Relaxed point defects in LiMgGeBO5 (Pbam)

Each is one defect in a periodic cell, named by the atoms that it adds and removes. Nearby atoms may have rearranged, and its site needn't be the most stable one. Unless it was free, the lattice is the bulk crystal's, which may come from another functional.

F in place of one O atom (B12FGe12Li12Mg12O59, charge +1), loosely relaxed in r2SCAN+rVV10:
108
Lattice="0 0 8.6403 9.2617 0 0 0 11.8396 0" pbc="T T T"
O 3.316 0.919 0.001
F 0.935 1.727 0.002
Mg 4.612 2.567 -0.001
Mg 9.165 3.431 0
O 5.682 4.221 0
O 8.014 5.066 0
Li 4.63 5.926 -0.001
Li 9.23 11.78 -0.001
O 7.807 0.502 1.431
O 5.698 1.694 1.431
B 7.054 1.659 1.432
O 7.78 2.865 1.434
O 3.131 3.015 1.442
O 1.059 4.188 1.424
B 2.408 4.239 1.438
Ge 6.819 4.694 1.445
O 3.16 5.389 1.439
O 6.075 6.433 1.443
Ge 2.429 7.154 1.439
B 6.831 7.589 1.441
O 8.181 7.62 1.441
O 6.105 8.797 1.437
O 1.47 8.994 1.436
B 2.201 10.187 1.43
O 3.55 10.167 1.438
Ge 7.063 10.581 1.439
O 1.456 11.374 1.416
Ge 2.288 1.206 1.537
Li 9.251 5.931 1.451
Li 4.702 11.814 1.464
O 3.46 0.859 2.909
O 1.08 1.706 2.864
Mg 4.638 2.557 2.891
Mg 9.222 3.37 2.881
O 5.688 4.217 2.884
O 8.037 5.043 2.876
Li 4.631 5.925 2.887
O 1.225 6.798 2.874
O 3.57 7.623 2.874
Mg 0.028 8.47 2.879
Mg 4.659 9.283 2.878
O 8.211 10.133 2.876
O 5.864 10.958 2.879
Li 9.244 11.838 2.886
O 7.823 0.497 4.319
Ge 2.22 1.248 4.315
O 5.726 1.694 4.32
B 7.077 1.658 4.32
O 7.801 2.865 4.32
O 3.158 3.034 4.32
O 1.078 4.203 4.32
B 2.428 4.251 4.319
Ge 6.837 4.688 4.32
O 3.172 5.409 4.319
Li 0.002 5.923 4.32
O 6.089 6.428 4.32
Ge 2.429 7.166 4.319
B 6.841 7.585 4.319
O 8.192 7.618 4.319
O 6.114 8.792 4.319
O 1.48 8.976 4.319
O 3.565 10.138 4.319
B 2.215 10.173 4.319
Ge 7.069 10.583 4.319
O 1.476 11.348 4.32
Li 4.671 11.822 4.32
O 3.457 0.86 5.727
Mg 4.639 2.558 5.748
Li 9.243 0 5.752
O 1.086 1.703 5.773
Mg 9.223 3.368 5.759
O 5.688 4.218 5.756
O 8.037 5.042 5.764
Li 4.631 5.925 5.752
O 1.225 6.798 5.764
O 3.571 7.624 5.764
Mg 0.028 8.47 5.759
Mg 4.66 9.283 5.759
O 8.212 10.133 5.761
O 5.863 10.959 5.759
Ge 2.289 1.206 7.105
O 7.807 0.502 7.205
O 5.698 1.694 7.208
B 7.054 1.659 7.207
O 7.781 2.865 7.205
O 3.131 3.015 7.196
O 1.059 4.188 7.216
B 2.408 4.239 7.2
Ge 6.819 4.694 7.195
O 3.16 5.389 7.198
Li 9.251 5.931 7.188
O 6.075 6.433 7.197
Ge 2.429 7.155 7.198
B 6.831 7.588 7.198
O 8.181 7.62 7.196
O 6.105 8.796 7.201
O 1.47 8.995 7.202
B 2.201 10.187 7.208
O 3.551 10.168 7.2
Ge 7.064 10.581 7.197
O 1.456 11.374 7.223
Li 4.7 11.815 7.178
O 1.225 6.799 8.639
O 3.568 7.622 8.639
Mg 0.022 8.462 8.639
Mg 4.654 9.288 8.639
O 8.204 10.125 8.638
O 5.854 10.962 8.638

F in place of one O atom (B12FGe12Li12Mg12O59, charge -1), loosely relaxed in r2SCAN+rVV10:
108
Lattice="0 0 8.6403 9.2617 0 0 0 11.8396 0" pbc="T T T"
Mg 4.589 2.54 0.005
Mg 0.004 3.407 0.022
O 5.723 4.207 0.001
O 8.059 5.046 0.02
Li 4.637 5.923 0.013
Mg 0.023 8.452 -0.001
O 8.195 10.116 0.002
O 5.853 10.958 0.002
Li 0.038 11.763 0.037
Li 4.499 0.037 1.371
O 7.828 0.491 1.441
O 5.732 1.685 1.435
B 7.08 1.653 1.441
O 7.824 2.856 1.447
O 3.205 5.534 1.436
O 6.097 6.416 1.449
Ge 2.429 7.205 1.433
B 6.833 7.581 1.445
O 8.185 7.617 1.446
O 6.1 8.783 1.44
O 1.474 8.899 1.439
O 3.519 10.131 1.435
Ge 7.049 10.604 1.444
O 3.419 3.257 1.465
O 1.187 4.19 1.454
B 2.557 4.311 1.451
Ge 6.849 4.665 1.452
Li 0.038 5.909 1.459
B 2.159 10.142 1.471
O 1.343 11.214 1.544
Ge 2.01 1.317 1.568
O 3.366 0.891 2.932
Mg 4.605 2.55 2.874
Mg 0.022 3.374 2.912
O 5.727 4.209 2.898
O 8.073 5.034 2.885
Li 4.635 5.924 2.874
O 1.227 6.791 2.891
O 3.572 7.653 2.891
Mg 0.026 8.46 2.887
Mg 4.652 9.301 2.872
O 8.183 10.114 2.893
O 5.848 10.96 2.881
Li 0.004 11.802 2.952
O 0.9 1.669 3.198
Li 4.618 0.011 4.285
O 7.791 0.493 4.341
O 5.713 1.705 4.31
B 7.062 1.664 4.327
O 7.791 2.871 4.347
O 3.181 3.076 4.343
B 2.454 4.266 4.335
Ge 6.857 4.66 4.331
O 3.2 5.433 4.312
Li 0.021 5.918 4.338
O 6.104 6.415 4.325
Ge 2.437 7.163 4.321
B 6.841 7.578 4.324
O 8.192 7.617 4.329
O 6.108 8.779 4.319
O 1.483 8.943 4.322
O 3.564 10.119 4.318
B 2.213 10.15 4.345
Ge 7.049 10.591 4.329
Ge 2.207 1.216 4.367
O 1.1 4.251 4.357
O 1.464 11.289 4.41
O 3.462 0.853 5.718
Li 0.006 0.014 5.785
O 1.13 1.692 5.799
Mg 4.61 2.56 5.751
Mg 0.013 3.336 5.778
O 5.701 4.219 5.763
O 8.06 5.037 5.769
Li 4.64 5.913 5.76
O 1.23 6.795 5.766
O 3.579 7.622 5.764
Mg 0.035 8.468 5.763
Mg 4.662 9.276 5.755
O 8.201 10.124 5.767
O 5.848 10.946 5.762
Li 4.665 0.014 7.167
O 7.784 0.496 7.188
Ge 2.293 1.18 7.158
O 5.719 1.722 7.178
B 7.063 1.674 7.193
O 7.787 2.884 7.201
O 3.154 3.063 7.188
O 1.085 4.242 7.216
B 2.437 4.261 7.203
Ge 6.85 4.658 7.204
O 3.19 5.421 7.201
Li 0.012 5.919 7.196
O 6.1 6.414 7.209
Ge 2.435 7.161 7.204
B 6.837 7.577 7.203
O 8.188 7.616 7.198
O 6.107 8.78 7.202
O 1.472 8.96 7.203
O 3.557 10.119 7.178
B 2.209 10.159 7.209
Ge 7.056 10.593 7.203
O 1.46 11.313 7.236
F 0.66 1.682 8.117
O 3.48 0.853 8.453
O 1.221 6.789 8.626
O 3.579 7.655 8.62
Mg 4.649 9.306 8.637

F in place of one O atom (B12FGe12Li12Mg12O59, atomic moments summing to 0.8 μB), loosely relaxed in r2SCAN+rVV10:
108
Lattice="0 0 8.6403 9.2617 0 0 0 11.8396 0" pbc="T T T"
Mg 9.211 3.426 0.003
O 5.7 4.22 0.001
O 1.216 6.797 0.006
O 3.572 7.637 0.009
Mg 0.02 8.46 0.003
Mg 4.651 9.292 0
O 8.195 10.123 0.003
O 3.376 0.892 0.069
F 0.769 1.697 0.351
O 7.788 0.501 1.444
O 5.698 1.707 1.436
B 7.049 1.667 1.439
O 7.773 2.876 1.443
O 3.131 3.043 1.441
O 1.065 4.229 1.437
B 2.417 4.256 1.44
Ge 6.83 4.675 1.447
O 3.174 5.409 1.439
O 6.083 6.424 1.442
Ge 2.428 7.16 1.436
B 6.831 7.583 1.442
O 8.182 7.62 1.446
O 6.104 8.789 1.438
O 1.472 8.975 1.438
O 3.553 10.143 1.446
B 2.203 10.172 1.434
Ge 7.052 10.59 1.443
O 1.455 11.339 1.421
Li 4.662 11.838 1.44
Ge 2.27 1.203 1.505
Li 9.26 5.93 1.456
Li 9.252 0.004 2.875
O 3.454 0.862 2.903
O 1.089 1.698 2.857
Mg 4.616 2.562 2.882
Mg 9.243 3.355 2.878
O 5.689 4.222 2.885
O 8.047 5.04 2.879
Li 4.631 5.919 2.886
O 1.225 6.802 2.877
O 3.57 7.619 2.877
Mg 0.031 8.473 2.88
Mg 4.657 9.277 2.88
O 8.203 10.131 2.876
O 5.847 10.95 2.88
O 7.806 0.496 4.312
Ge 2.208 1.238 4.288
O 5.717 1.701 4.317
B 7.067 1.662 4.316
O 7.794 2.868 4.314
O 3.166 3.055 4.302
O 1.086 4.23 4.308
B 2.439 4.259 4.313
Ge 6.846 4.673 4.319
O 3.185 5.421 4.325
Li 0.012 5.922 4.315
O 6.095 6.422 4.322
Ge 2.43 7.165 4.324
B 6.84 7.582 4.32
O 8.191 7.619 4.317
O 6.11 8.787 4.32
O 1.482 8.96 4.321
O 3.564 10.127 4.319
B 2.213 10.163 4.307
Ge 7.056 10.59 4.315
O 1.468 11.319 4.278
Li 4.643 11.835 4.32
O 0.994 1.682 5.599
O 3.423 0.871 5.712
Li 9.254 11.826 5.724
Mg 4.624 2.56 5.752
Mg 9.256 3.369 5.752
O 5.707 4.218 5.753
O 8.057 5.037 5.765
Li 4.63 5.925 5.763
O 1.22 6.798 5.761
O 3.57 7.637 5.759
Mg 0.026 8.467 5.757
Mg 4.655 9.289 5.762
O 8.197 10.127 5.756
O 5.853 10.957 5.761
Ge 2.193 1.235 7.084
O 7.821 0.496 7.206
O 5.718 1.689 7.203
B 7.07 1.656 7.206
O 7.804 2.861 7.208
O 3.296 3.146 7.169
O 1.13 4.167 7.216
B 2.491 4.274 7.196
Ge 6.836 4.68 7.195
O 3.181 5.47 7.202
Li 0.016 5.917 7.189
O 6.085 6.425 7.197
Ge 2.426 7.184 7.205
B 6.832 7.584 7.199
O 8.184 7.619 7.198
O 6.105 8.79 7.201
O 1.473 8.948 7.203
O 3.538 10.149 7.201
B 2.184 10.163 7.194
Ge 7.057 10.592 7.199
O 1.403 11.296 7.174
Li 4.632 11.838 7.198
Mg 4.596 2.561 8.63
O 8.035 5.058 8.637
Li 4.629 5.926 8.635
O 5.847 10.958 8.638
Li 9.255 11.772 8.639
